Relaxed structures: P42/mnm CoGa3(001) on Im-3m Fe(100)

1 cell of CoGa3(001) on 5 of Fe(100), with [010] along [02-1]; the film is strained by +3.6% and +3.6% in the plane and −3.5% along its normal. The learned potential PET-MAD placed the film on the substrate, for up to three pairs of terminations. DFT then relaxed up to 6 Å on each side of the interface, with the rest of the substrate held and the rest of the film rigid, and the same atoms of each slab alone.

The interface (8 Co, 45 Fe and 24 Ga atoms), relaxed in r2SCAN+rVV10:
77
Lattice="2.855 5.7099 0 -5.7099 2.855 0 0 0 38.4" pbc="T T F"
Fe 0 0 7.571
Fe -2.855 2.855 7.571
Fe 0 2.855 7.571
Fe -2.855 5.71 7.571
Fe 0 5.71 7.571
Fe -1.427 1.427 8.999
Fe -4.282 4.282 8.999
Fe -1.428 4.282 8.999
Fe 1.427 4.282 8.999
Fe -1.427 7.137 8.999
Fe 0 0 10.426
Fe -2.855 2.855 10.426
Fe 0 2.855 10.426
Fe -2.855 5.71 10.426
Fe 0 5.71 10.426
Fe -1.427 1.427 11.854
Fe -4.282 4.282 11.854
Fe -1.428 4.282 11.854
Fe 1.427 4.282 11.854
Fe -1.427 7.137 11.854
Fe 0 0 13.281
Fe -2.855 2.855 13.281
Fe 0 2.855 13.281
Fe -2.855 5.71 13.281
Fe 0 5.71 13.281
Fe -1.429 1.424 14.697
Fe -4.282 4.283 14.703
Fe -1.427 4.285 14.705
Fe 1.425 4.28 14.699
Fe -1.426 7.143 14.701
Fe -2.858 2.874 16.137
Fe 0.003 2.853 16.135
Fe -2.851 5.706 16.147
Fe -0.008 5.706 16.129
Fe -2.852 8.557 16.134
Fe -1.448 1.415 17.498
Fe -4.29 4.265 17.579
Fe -1.395 4.292 17.579
Fe 1.404 4.267 17.551
Fe -1.408 7.155 17.561
Fe -2.755 2.762 19.042
Fe -0.112 2.78 18.966
Fe -2.819 5.732 18.951
Fe 2.741 5.677 18.974
Fe 0.113 5.825 19.101
Ga -4.271 4.245 20.287
Co 1.357 4.041 20.368
Co -1.532 7.23 20.401
Ga -1.34 4.427 20.482
Ga 2.246 5.892 21.513
Ga -2.564 2.323 21.731
Ga -2.759 6.028 22.122
Ga 0.102 3.175 22.204
Ga -0.071 5.722 23.202
Ga -4.333 3.917 23.262
Co -1.9 4.123 23.381
Co -1.019 1.463 23.466
Ga -2.741 2.36 24.916
Ga -0.228 3.209 24.964
Ga 2.38 5.466 24.959
Ga -2.472 5.735 24.991
Co 1.487 3.759 26.455
Ga -4.321 4.203 26.457
Ga -0.036 5.632 26.458
Co -1.564 7.5 26.458
Ga 2.377 5.505 27.942
Ga -2.455 5.758 27.947
Ga -2.752 2.341 28.03
Ga -0.173 3.202 28.039
Co -1.032 1.454 29.559
Co -1.903 4.087 29.555
Ga -4.323 4.197 29.653
Ga -0.038 5.621 29.684
Ga -2.976 2.275 30.873
Ga 0.037 3.264 30.885
Ga 2.464 5.342 30.864
Ga -2.546 5.907 30.864

The strained slab of P42/mnm CoGa3(001) alone (8 Co and 24 Ga atoms), relaxed in r2SCAN+rVV10:
32
Lattice="2.855 5.7099 0 -5.7099 2.855 0 0 0 24" pbc="T T F"
Ga -4.336 4.195 6.688
Ga -0.055 5.622 6.688
Co 1.447 3.743 7.053
Co -1.553 7.502 7.056
Ga 2.334 5.594 8.155
Ga -2.443 5.651 8.158
Ga -2.701 2.36 8.348
Ga -0.257 3.175 8.351
Ga -4.336 4.191 9.745
Ga -0.054 5.624 9.746
Co -1.035 1.432 9.916
Co -1.925 4.103 9.916
Ga -2.765 2.34 11.374
Ga -0.197 3.195 11.375
Ga 2.367 5.503 11.477
Ga -2.471 5.74 11.479
Co 1.473 3.752 12.926
Ga -4.335 4.195 12.928
Ga -0.05 5.624 12.928
Co -1.578 7.493 12.928
Ga 2.363 5.498 14.412
Ga -2.469 5.75 14.417
Ga -2.765 2.334 14.501
Ga -0.187 3.194 14.509
Co -1.046 1.447 16.03
Co -1.917 4.08 16.026
Ga -4.337 4.189 16.124
Ga -0.052 5.614 16.154
Ga -2.99 2.267 17.343
Ga 2.45 5.335 17.334
Ga -2.56 5.9 17.335
Ga 0.023 3.257 17.355

The interface (8 Co, 45 Fe and 24 Ga atoms), relaxed in r2SCAN+rVV10:
77
Lattice="2.855 5.7099 0 -5.7099 2.855 0 0 0 38.4" pbc="T T F"
Fe 0 0 7.343
Fe -2.855 2.855 7.343
Fe 0 2.855 7.343
Fe -2.855 5.71 7.343
Fe 0 5.71 7.343
Fe -1.427 1.427 8.771
Fe -4.282 4.282 8.771
Fe -1.428 4.282 8.771
Fe 1.427 4.282 8.771
Fe -1.427 7.137 8.771
Fe 0 0 10.198
Fe -2.855 2.855 10.198
Fe 0 2.855 10.198
Fe -2.855 5.71 10.198
Fe 0 5.71 10.198
Fe -1.427 1.427 11.626
Fe -4.282 4.282 11.626
Fe -1.428 4.282 11.626
Fe 1.427 4.282 11.626
Fe -1.427 7.137 11.626
Fe 0 0 13.053
Fe -2.855 2.855 13.053
Fe 0 2.855 13.053
Fe -2.855 5.71 13.053
Fe 0 5.71 13.053
Fe -1.426 1.424 14.479
Fe -4.283 4.282 14.473
Fe -1.429 4.284 14.479
Fe 1.428 4.283 14.484
Fe -1.428 7.135 14.484
Fe -2.862 2.841 15.902
Fe 0.006 2.865 15.902
Fe -2.843 5.715 15.924
Fe 0 5.708 15.932
Fe 2.843 5.701 15.924
Fe -1.438 1.436 17.343
Fe -4.283 4.28 17.307
Fe -1.418 4.269 17.343
Fe 1.444 4.279 17.387
Fe -1.445 7.136 17.387
Fe 0.055 2.796 18.713
Fe -2.912 2.906 18.714
Fe -0.012 0.176 18.784
Fe -2.844 5.527 18.784
Fe 0 5.707 18.768
Ga 1.465 4.114 20.161
Ga -1.467 7.298 20.162
Ga -1.434 1.586 20.276
Ga -1.423 4.116 20.275
Ga -4.284 4.278 20.764
Co 2.446 5.618 21.675
Co -2.447 5.792 21.675
Ga -0.001 5.705 21.852
Ga 1.553 3.733 23.072
Ga -1.555 7.675 23.072
Ga -0.907 1.601 23.191
Ga -1.95 4.096 23.19
Co -2.766 2.402 24.709
Co -0.091 3.296 24.708
Ga -4.284 4.277 24.671
Ga -0.002 5.704 24.68
Ga -1.001 1.569 26.206
Ga -1.856 4.128 26.204
Ga 1.571 3.853 26.259
Ga -1.575 7.557 26.26
Co 2.411 5.601 27.747
Co -2.415 5.805 27.748
Ga -4.283 4.273 27.829
Ga -0.004 5.694 27.831
Ga 1.585 3.851 29.283
Ga -1.582 7.554 29.271
Ga -0.971 1.478 29.439
Ga -1.891 4.227 29.449
Co -0.109 3.292 30.649
Co -2.751 2.409 30.65
Ga -4.289 4.276 30.978
Ga 0.001 5.705 30.982

The strained slab of P42/mnm CoGa3(001) alone (8 Co and 24 Ga atoms), relaxed in r2SCAN+rVV10:
32
Lattice="2.855 5.7099 0 -5.7099 2.855 0 0 0 24" pbc="T T F"
Ga -0.615 1.969 6.691
Ga -2.232 3.736 6.692
Ga 1.492 3.674 6.692
Ga -1.484 7.742 6.69
Ga 0.004 5.708 7.619
Co 2.334 5.628 7.965
Co -2.326 5.788 7.965
Ga -4.279 4.28 8.204
Ga -1.101 1.594 9.527
Ga -1.746 4.112 9.527
Ga 1.606 3.917 9.555
Ga -1.596 7.499 9.554
Ga -4.278 4.281 11.032
Ga 0.004 5.708 11.041
Co -2.754 2.413 11.123
Co -0.093 3.293 11.123
Ga -0.995 1.574 12.578
Ga 1.577 3.857 12.632
Ga -1.85 4.132 12.576
Ga -1.569 7.561 12.632
Co 2.417 5.606 14.12
Co -2.409 5.81 14.121
Ga -4.277 4.278 14.201
Ga 0.002 5.698 14.203
Ga -1.576 7.558 15.643
Ga 1.591 3.856 15.655
Ga -0.965 1.483 15.811
Ga -1.885 4.232 15.821
Co -2.745 2.413 17.023
Co -0.103 3.296 17.022
Ga -4.284 4.28 17.35
Ga 0.007 5.71 17.354

The interface (8 Co, 45 Fe and 24 Ga atoms), relaxed in r2SCAN+rVV10:
77
Lattice="2.855 5.7099 0 -5.7099 2.855 0 0 0 38.4" pbc="T T F"
Fe 0 0 7.039
Fe -2.855 2.855 7.039
Fe 0 2.855 7.039
Fe -2.855 5.71 7.039
Fe 0 5.71 7.039
Fe -1.427 1.427 8.466
Fe -4.282 4.282 8.466
Fe -1.428 4.282 8.466
Fe 1.427 4.282 8.466
Fe -1.427 7.137 8.466
Fe 0 0 9.894
Fe -2.855 2.855 9.894
Fe 0 2.855 9.894
Fe -2.855 5.71 9.894
Fe 0 5.71 9.894
Fe -1.427 1.427 11.321
Fe -4.282 4.282 11.321
Fe -1.428 4.282 11.321
Fe 1.427 4.282 11.321
Fe -1.427 7.137 11.321
Fe 0 0 12.749
Fe -2.855 2.855 12.749
Fe 0 2.855 12.749
Fe -2.855 5.71 12.749
Fe 0 5.71 12.749
Fe -1.427 1.427 14.171
Fe -4.283 4.286 14.168
Fe -1.426 4.284 14.17
Fe 1.426 4.286 14.172
Fe -1.426 7.138 14.164
Fe -0.008 0.006 15.605
Fe -2.85 2.861 15.6
Fe -0.002 2.864 15.61
Fe -2.855 5.707 15.602
Fe 0.003 5.711 15.619
Fe -1.429 1.451 17.046
Fe -4.29 4.287 17.027
Fe -1.425 4.287 17.041
Fe 1.427 4.282 17.043
Fe -1.427 7.14 16.992
Fe -5.679 2.881 18.412
Fe -2.897 2.865 18.424
Fe -2.852 5.735 18.427
Fe 0.044 2.861 18.479
Fe -0.016 5.709 18.465
Co -1.457 7.136 19.775
Ga -1.468 1.491 19.917
Ga -4.287 4.197 20.013
Ga -1.508 4.28 19.985
Ga 1.648 4.309 20.028
Co 0.035 5.654 21.133
Ga -1.849 6.573 22.152
Ga -1.968 1.584 22.542
Ga 0.752 3.934 22.508
Ga -4.126 4.129 22.494
Ga -1.708 4.132 23.525
Ga 2.686 5.51 23.823
Co -0.197 2.227 23.985
Co -3.25 5.984 24
Ga 0.712 3.955 25.438
Ga -4.139 4.25 25.438
Ga -1.866 1.677 25.491
Ga -1.569 6.533 25.493
Co -3.582 2.575 26.984
Co 0.158 5.626 26.973
Ga -1.718 4.083 27.065
Ga 2.578 5.557 27.061
Ga -1.638 6.518 28.426
Ga -1.894 1.609 28.546
Ga 0.723 3.961 28.555
Ga -4.098 4.151 28.711
Co -0.157 2.235 29.924
Co -3.179 5.993 30.083
Ga -1.988 3.72 30.29
Ga 2.586 5.601 30.342
Ga -1.049 6.044 31.112
Ga 0.614 4.001 31.313

The strained slab of P42/mnm CoGa3(001) alone (8 Co and 24 Ga atoms), relaxed in r2SCAN+rVV10:
32
Lattice="2.855 5.7099 0 -5.7099 2.855 0 0 0 25.6" pbc="T T F"
Ga -1.8 1.627 6.973
Ga -4.857 4.447 7.236
Ga -1.653 4.228 7.902
Ga 2.445 5.126 7.91
Co -3.569 2.711 8.186
Co 0.16 5.692 8.384
Ga -1.647 6.601 9.54
Ga -1.845 1.766 9.725
Ga 0.751 3.907 9.692
Ga -4.056 4.239 9.878
Ga -1.609 4.229 11.149
Ga 2.572 5.595 11.167
Co -0.152 2.305 11.302
Co -3.185 6.055 11.284
Ga -1.823 1.756 12.825
Ga 0.755 4.034 12.772
Ga -4.096 4.329 12.772
Ga -1.526 6.612 12.827
Co -3.539 2.655 14.318
Co 0.201 5.705 14.307
Ga -1.676 4.162 14.399
Ga 2.621 5.636 14.395
Ga -1.595 6.597 15.76
Ga -1.851 1.688 15.88
Ga 0.766 4.04 15.89
Ga -4.055 4.23 16.045
Co -0.114 2.314 17.258
Co -3.136 6.072 17.418
Ga -1.945 3.799 17.624
Ga 2.629 5.68 17.676
Ga -1.006 6.123 18.446
Ga 0.657 4.08 18.647
